Relaxed surfaces of ZnSnTa2Ru4 (Fd-3m)

Miller indices refer to the conventional cell with roughly a = 12.4 Å. A slab's termination, or an adsorbate's site, needn't be the most stable one. Unless it was free, the lattice is the bulk crystal's, which may come from another functional.

A (110) slab (48 Ru, 12 Sn, 24 Ta and 12 Zn atoms), relaxed in r2SCAN with the first 32 atoms held:
96
Lattice="8.8225 0 0 0 12.4769 0 0 0 25.9912" pbc="T T F"
Ru 0.019 1.56 11.944
Ru 4.392 1.56 11.944
Zn 2.206 3.119 11.924
Sn 6.617 3.119 11.924
Ru 0.019 4.679 11.905
Ru 4.392 4.679 11.905
Ta 2.206 6.194 11.861
Ta 6.617 6.283 11.861
Ru 4.431 7.798 11.905
Ru 8.803 7.798 11.905
Sn 2.206 9.358 11.924
Zn 6.617 9.358 11.924
Ru 4.431 10.917 11.944
Ru 8.803 10.917 11.944
Ta 2.206 0.045 11.987
Ta 6.617 12.432 11.987
Zn 0 0 14.13
Zn 4.411 0 14.13
Ru 6.617 1.532 14.13
Ru 2.206 1.56 14.13
Ta 0.063 3.075 14.13
Ta 4.348 3.075 14.13
Ru 2.206 4.651 14.13
Ru 6.617 4.679 14.13
Sn 0 6.238 14.13
Sn 4.411 6.238 14.13
Ru 2.206 7.798 14.13
Ru 6.617 7.825 14.13
Ta 4.474 9.402 14.13
Ta 8.759 9.402 14.13
Ru 2.206 10.945 14.13
Ru 6.617 10.917 14.13
Sn 6.617 3.122 7.094
Sn 2.206 9.355 7.094
Zn 2.206 3.127 7.385
Zn 6.617 9.349 7.385
Ta 2.206 0.047 7.585
Ru 0.02 1.612 7.605
Ru 4.392 1.612 7.605
Ru 0.014 4.648 7.636
Ru 4.398 4.648 7.636
Ru 4.425 7.829 7.636
Ru 8.809 7.829 7.636
Ru 4.431 10.865 7.605
Ru 8.803 10.865 7.605
Ta 6.617 12.43 7.585
Ta 2.206 6.205 7.678
Ta 6.617 6.272 7.678
Sn 0 0 9.727
Sn 4.411 0 9.727
Ru 2.206 1.585 9.707
Ru 6.617 1.573 9.668
Ta 0.035 3.175 9.669
Ta 4.376 3.175 9.669
Ru 2.206 4.681 9.724
Ru 6.617 4.703 9.694
Zn 0 6.238 9.73
Zn 4.411 6.238 9.73
Ru 2.206 7.774 9.694
Ru 6.617 7.796 9.724
Ta 4.447 9.302 9.669
Ta 8.787 9.302 9.669
Ru 2.206 10.904 9.668
Ru 6.617 10.892 9.707
Ta 2.206 0.023 16.329
Ru 0.026 1.543 16.334
Ru 4.386 1.543 16.334
Zn 2.206 3.116 16.323
Sn 6.617 3.113 16.333
Sn 2.206 9.363 16.333
Zn 6.617 9.361 16.323
Ru 4.437 10.934 16.334
Ru 8.797 10.934 16.334
Ta 6.617 12.454 16.329
Ru 0.026 4.671 16.369
Ru 4.385 4.671 16.369
Ta 2.206 6.21 16.441
Ta 6.617 6.267 16.441
Ru 4.437 7.806 16.369
Ru 8.797 7.806 16.369
Ru 2.206 1.527 18.417
Ru 6.617 1.505 18.432
Ta 0.062 3.086 18.409
Ta 4.35 3.086 18.409
Ru 2.206 4.717 18.445
Ru 6.617 4.732 18.45
Ru 2.206 7.744 18.45
Ru 6.617 7.76 18.445
Ta 4.473 9.391 18.409
Ta 8.761 9.391 18.409
Ru 6.617 10.95 18.417
Ru 2.206 10.971 18.432
Zn 0 6.238 18.659
Zn 4.411 6.238 18.659
Sn 0 0 18.948
Sn 4.411 0 18.948

A (111) slab (32 Ru, 8 Sn, 16 Ta and 8 Zn atoms), relaxed in r2SCAN with the first 28 atoms held:
64
Lattice="8.8225 0 0 -4.4112 7.6405 0 0 0 29.2912" pbc="T T F"
Ta 2.206 1.201 11.911
Ta 6.617 1.273 11.859
Ta -0.063 5.13 11.911
Ta 4.474 5.13 11.911
Ru -2.206 3.843 12.821
Ru 2.206 3.82 12.837
Ru -4.392 7.629 12.821
Ru -0.019 7.629 12.821
Sn 0 2.547 13.737
Sn 4.411 2.547 13.737
Zn -2.206 6.367 13.737
Sn 2.206 6.367 13.737
Ru 6.617 1.273 14.638
Ru 2.206 1.251 14.654
Ru -0.019 5.105 14.654
Ru 4.431 5.105 14.654
Ta 2.206 3.82 15.615
Ta -2.206 3.893 15.564
Ta -4.348 7.604 15.564
Ta -0.063 7.604 15.564
Ru -2.206 6.367 16.439
Ru 0.019 2.558 16.454
Ru 4.392 2.558 16.454
Ru 2.206 6.345 16.454
Zn 2.206 1.273 17.339
Sn 6.617 1.273 17.339
Zn 0 5.094 17.339
Zn 4.411 5.094 17.339
Ru -2.206 3.829 7.605
Ru -4.404 7.636 7.605
Ru -0.007 7.636 7.605
Ta -0.113 2.481 8.479
Ta 4.525 2.481 8.479
Ta -2.206 6.367 8.492
Ta 2.206 6.498 8.479
Ru 6.617 1.273 9.228
Ru 2.206 1.23 9.261
Ru -0.038 5.115 9.261
Ru 4.449 5.115 9.261
Sn 2.206 3.82 9.862
Zn -2.206 3.839 10.177
Zn -4.395 7.631 10.177
Zn -0.017 7.631 10.177
Ru -0.005 2.544 11.013
Ru 4.417 2.544 11.013
Ru 2.206 6.373 11.013
Ru -2.206 6.367 11.075
Ru -2.206 3.832 18.192
Ru 2.206 3.82 18.166
Ru -4.401 7.634 18.192
Ru -0.011 7.634 18.192
Ta -2.206 6.367 19.033
Ta 0.068 2.586 19.18
Ta 4.344 2.586 19.18
Ta 2.206 6.289 19.18
Ru 6.617 1.273 19.939
Ru 2.206 1.251 19.978
Ru -0.02 5.105 19.978
Ru 4.431 5.105 19.978
Zn 2.206 3.82 20.746
Sn 4.502 0.052 21.053
Sn 8.732 0.052 21.053
Sn 6.617 3.715 21.053
Ru -2.206 6.367 21.435

A (331) slab (64 Ru, 16 Sn, 32 Ta and 16 Zn atoms), relaxed in r2SCAN with the first 48 atoms held:
128
Lattice="8.8225 0 0 4.4112 19.2282 0 0 0 25.9981" pbc="T T F"
Ru 6.617 14.674 11.034
Ru 11.028 14.701 11.028
Ru 4.392 5.064 11.053
Ru 8.842 5.064 11.053
Zn 2.206 3.542 11.392
Sn 6.617 3.542 11.392
Sn 4.411 13.156 11.392
Sn 8.822 13.156 11.392
Ru 4.392 2.02 11.731
Ru 8.842 2.02 11.731
Ru 11.028 11.638 11.75
Ru 6.617 11.611 11.756
Ta 2.206 0.535 12.036
Ta 6.617 0.448 12.057
Ta 4.474 10.077 12.118
Ta 8.759 10.077 12.118
Ru 4.392 18.212 12.447
Ru 8.842 18.212 12.447
Ru 2.206 8.575 12.472
Ru 6.617 8.602 12.465
Zn 4.411 7.084 12.823
Zn 8.822 7.084 12.823
Sn 6.617 16.698 12.823
Zn 11.028 16.698 12.823
Ru 2.206 5.566 13.181
Ru 6.617 5.593 13.175
Ru 4.392 15.185 13.2
Ru 8.842 15.185 13.2
Ta 4.348 4.091 13.529
Ta 8.886 4.091 13.529
Ta 6.617 13.633 13.61
Ta 11.028 13.72 13.59
Ru 6.617 2.53 13.897
Ru 2.206 2.557 13.89
Ru 4.431 12.149 13.916
Ru 8.803 12.149 13.916
Sn 4.411 1.012 14.254
Sn 8.822 1.012 14.254
Zn 6.617 10.626 14.254
Sn 11.028 10.626 14.254
Ru 4.431 9.104 14.593
Ru 8.803 9.104 14.593
Ru 6.617 18.722 14.612
Ru 11.028 18.695 14.619
Ta 2.206 7.532 14.919
Ta 6.617 7.619 14.898
Ta 4.348 17.161 14.98
Ta 8.886 17.161 14.98
Ru 4.386 0.93 7.614
Ru 8.848 0.93 7.614
Ru 6.617 10.567 7.601
Ru 11.028 10.628 7.611
Ta 4.483 9.053 8.034
Ta 8.75 9.053 8.034
Sn 4.404 5.927 8.148
Sn 8.83 5.927 8.148
Sn 6.617 15.569 8.132
Ta 11.028 18.737 8.083
Ta 6.617 18.772 8.064
Ru 2.206 7.526 8.326
Ru 6.617 7.542 8.348
Ru 4.397 17.194 8.328
Ru 8.837 17.194 8.328
Zn 11.028 15.633 8.461
Ru 4.398 14.196 8.934
Ru 8.835 14.196 8.934
Ru 2.206 4.559 8.98
Ru 6.617 4.588 8.96
Ta 6.617 12.589 9.204
Ta 11.028 12.642 9.192
Ta 4.379 3.003 9.259
Ta 8.855 3.003 9.259
Ru 2.206 1.536 9.61
Ru 6.617 1.506 9.589
Ru 4.437 11.124 9.559
Ru 8.796 11.124 9.559
Zn 0 -0.002 10.019
Zn 4.412 -0.002 10.019
Sn 2.206 9.59 10.005
Zn 6.617 9.602 10.018
Ru 4.435 8.054 10.348
Ru 8.799 8.054 10.348
Ru 6.617 17.696 10.317
Ru 11.028 17.688 10.348
Ta 4.377 16.196 10.631
Ta 8.857 16.196 10.631
Ta 2.206 6.506 10.697
Ta 6.617 6.563 10.704
Ru 4.391 6.099 15.3
Ru 8.843 6.099 15.3
Ru 6.617 15.697 15.327
Ru 11.028 15.69 15.308
Zn 2.206 4.572 15.627
Sn 6.617 4.554 15.646
Zn 4.416 14.18 15.639
Zn 8.818 14.18 15.639
Ru 4.379 3.076 16.026
Ru 8.855 3.076 16.026
Ru 6.617 12.681 15.997
Ru 11.028 12.707 16.009
Ta 2.206 1.493 16.523
Ta 4.454 11.142 16.463
Ta 8.779 11.142 16.463
Ta 6.617 1.437 16.567
Ru 6.617 9.614 16.694
Ru 11.028 9.629 16.726
Ru 8.836 19.192 16.719
Ru 13.221 19.192 16.719
Ru 2.206 6.626 17.312
Ru 6.617 6.637 17.307
Ru 4.387 16.241 17.309
Ru 8.847 16.241 17.309
Zn 11.028 17.765 17.259
Sn 4.416 8.215 17.42
Sn 8.818 8.215 17.42
Sn 6.617 17.82 17.508
Ta 4.347 5.065 17.642
Ta 8.887 5.065 17.642
Ta 6.617 14.672 17.607
Ta 11.028 14.717 17.626
Ru 6.617 3.531 18.05
Ru 2.206 3.559 18.017
Ru 4.418 13.179 18.017
Ru 8.816 13.179 18.017
Zn 4.409 2.067 18.407
Zn 8.825 2.067 18.407
Zn 6.617 11.729 18.399
Sn 11.028 11.678 18.585

A (210) slab (64 Ru, 16 Sn, 32 Ta and 16 Zn atoms), relaxed in r2SCAN with the first 40 atoms held:
128
Lattice="12.4769 0 0 -6.2384 13.9496 0 0 0 26.0597" pbc="T T F"
Sn 0 1.395 11.635
Zn 6.238 1.395 11.635
Ta 9.313 1.455 11.615
Ta 6.194 8.35 11.575
Sn -3.119 8.37 11.635
Zn 3.119 8.37 11.635
Ta 3.164 1.335 11.655
Ta 0.045 8.39 11.695
Ru 1.56 6.302 12.345
Ru 4.679 6.29 12.308
Ru 7.798 6.253 12.32
Ru -4.651 13.252 12.332
Ru -1.56 13.252 12.332
Ru 1.532 13.252 12.332
Ru 4.679 13.252 12.332
Ru -1.56 6.265 12.357
Sn 3.119 4.185 13.03
Ta 6.283 4.165 12.97
Zn 9.358 4.185 13.03
Ta 3.075 11.1 13.05
Ta -3.075 11.219 13.01
Zn 0 11.16 13.03
Sn 6.238 11.16 13.03
Ta -0.045 4.205 13.09
Ru 4.679 2.068 13.715
Ru 7.798 2.105 13.703
Ru 10.917 2.117 13.74
Ru -1.532 9.067 13.727
Ru 1.56 9.067 13.727
Ru 4.651 9.067 13.727
Ru 7.798 9.067 13.727
Ru 1.56 2.08 13.752
Zn 3.119 0 14.425
Sn 9.358 0 14.425
Ta -3.075 6.915 14.445
Zn 0 6.975 14.425
Ta 3.075 7.035 14.405
Sn 6.238 6.975 14.425
Ta -0.045 13.93 14.365
Ta 0.045 0.02 14.485
Sn 0.033 13.938 7.43
Zn 6.237 13.901 7.613
Ta -3.127 13.681 7.716
Ta 6.246 6.796 7.765
Ru -1.753 4.775 8.346
Ru 1.667 4.865 8.32
Ru 7.849 4.87 8.328
Ru 4.701 4.963 8.302
Ru 1.43 11.794 8.321
Ru 4.833 11.759 8.332
Ru -4.716 11.871 8.276
Ru -1.548 11.87 8.3
Sn -0.008 9.59 8.447
Sn 3.156 2.739 8.481
Zn 6.273 9.672 8.647
Zn 9.327 2.659 8.705
Ta -0.074 2.916 8.865
Ta 6.273 2.899 8.942
Ta -3.115 9.817 8.936
Ta 3.113 9.772 8.974
Ru 1.623 0.72 9.509
Ru 10.984 0.802 9.529
Ru 4.71 7.701 9.533
Ru 7.754 7.688 9.511
Ru 4.651 0.712 9.56
Ru 7.724 0.799 9.563
Ru -1.588 7.742 9.588
Ru 1.595 7.75 9.623
Sn 3.118 12.673 10.13
Ta 3.132 5.647 10.21
Sn -0.012 5.664 10.165
Ta 6.229 12.54 10.194
Zn 6.24 5.577 10.313
Ta 9.336 5.577 10.261
Zn -3.122 12.546 10.307
Ta 0.003 12.564 10.287
Ru 1.57 3.469 10.886
Ru 4.687 3.459 10.916
Ru 7.789 3.489 10.946
Ru 10.893 3.493 10.934
Ru 4.673 10.419 10.923
Ru 7.802 10.443 10.903
Ru -1.545 10.476 10.934
Ru 1.565 10.447 10.963
Ru -1.548 4.884 15.11
Ru 1.552 4.925 15.144
Ru 7.813 4.877 15.111
Ru 1.545 11.846 15.118
Ru -1.556 11.871 15.11
Ru 4.669 4.908 15.154
Ru -4.68 11.893 15.154
Ru 4.678 11.862 15.156
Zn 3.117 9.779 15.741
Zn 0.011 2.786 15.752
Ta 3.103 2.757 15.835
Ta 9.378 2.841 15.82
Ta -0.006 9.727 15.768
Sn 6.248 2.681 15.901
Sn -3.127 9.68 15.921
Ta 6.248 9.737 15.878
Ru -1.537 7.582 16.448
Ru 1.534 0.65 16.525
Ru 4.61 0.603 16.494
Ru 7.867 0.623 16.526
Ru 10.945 0.678 16.536
Ru 7.783 7.566 16.481
Ru 1.577 7.67 16.509
Ru 4.62 7.667 16.551
Ta 6.271 5.517 17.143
Ta -0.036 5.556 17.058
Ta -3.094 12.47 17.138
Ta 3.117 12.427 17.166
Zn 9.402 5.649 17.353
Zn 6.211 12.642 17.36
Sn 3.083 5.665 17.65
Sn 0.004 12.766 17.627
Ru 4.579 3.523 17.74
Ru 7.931 3.583 17.742
Ru -1.39 10.532 17.717
Ru 1.504 10.474 17.729
Ru 7.629 10.571 17.732
Ru 1.56 3.393 17.784
Ru -1.529 3.482 17.76
Ru 4.714 10.502 17.755
Ta 0.032 1.563 18.339
Ta 3.083 8.675 18.281
Zn 3.117 1.422 18.44
Sn 9.357 1.457 18.669
